Relaxed crystal structures

Lu2PtSi (Fm-3m), relaxed in r2SCAN:
{"group": "Fm-3m", "cell": {"a": 6.853}, "sites": [["Lu", "8c", 0.25, 0.25, 0.25], ["Pt", "4a", 0, 0, 0], ["Si", "4b", 0.5, 0.5, 0.5]]}

LuPt (Pm-3m), relaxed in PBEsol:
{"group": "Pm-3m", "cell": {"a": 3.38}, "sites": [["Lu", "1a", 0, 0, 0], ["Pt", "1b", 0.5, 0.5, 0.5]]}

Lu2Pt (I4/mmm), relaxed in r2SCAN:
{"group": "I4/mmm", "cell": {"a": 3.425, "c": 12.179}, "sites": [["Pt", "2a", 0, 0, 0], ["Lu", "4e", 0, 0, 0.3656]]}

LuPt2Si (P63/mmc), relaxed in PBEsol:
{"group": "P6_3/mmc", "cell": {"a": 4.201, "c": 8.937}, "sites": [["Lu", "2c", "1/3", "2/3", 0.25], ["Si", "2a", 0, 0, 0], ["Pt", "4f", "1/3", "2/3", 0.5823]]}

LuPtSi (P-6m2), relaxed in PBEsol:
{"group": "P-6m2", "cell": {"a": 4.23, "c": 3.438}, "sites": [["Lu", "1a", 0, 0, 0], ["Pt", "1d", "1/3", "2/3", 0.5], ["Si", "1f", "2/3", "1/3", 0.5]]}

LuPtSi (F-43m), relaxed in r2SCAN:
{"group": "F-43m", "cell": {"a": 6.245}, "sites": [["Lu", "4a", 0, 0, 0], ["Si", "4b", 0.5, 0.5, 0.5], ["Pt", "4c", 0.25, 0.25, 0.25]]}

LuPt2 (Fd-3m), relaxed in r2SCAN:
{"group": "Fd-3m", "origin": 2, "cell": {"a": 7.574}, "sites": [["Lu", "8a", 0.125, 0.125, 0.125], ["Pt", "16d", 0.5, 0.5, 0.5]]}

LuPt (Cmcm), relaxed in PBEsol:
{"group": "Cmcm", "cell": {"a": 3.613, "b": 10.261, "c": 4.376}, "sites": [["Lu", "4c", 0, 0.1396, 0.25], ["Pt", "4c", 0, 0.4128, 0.25]]}
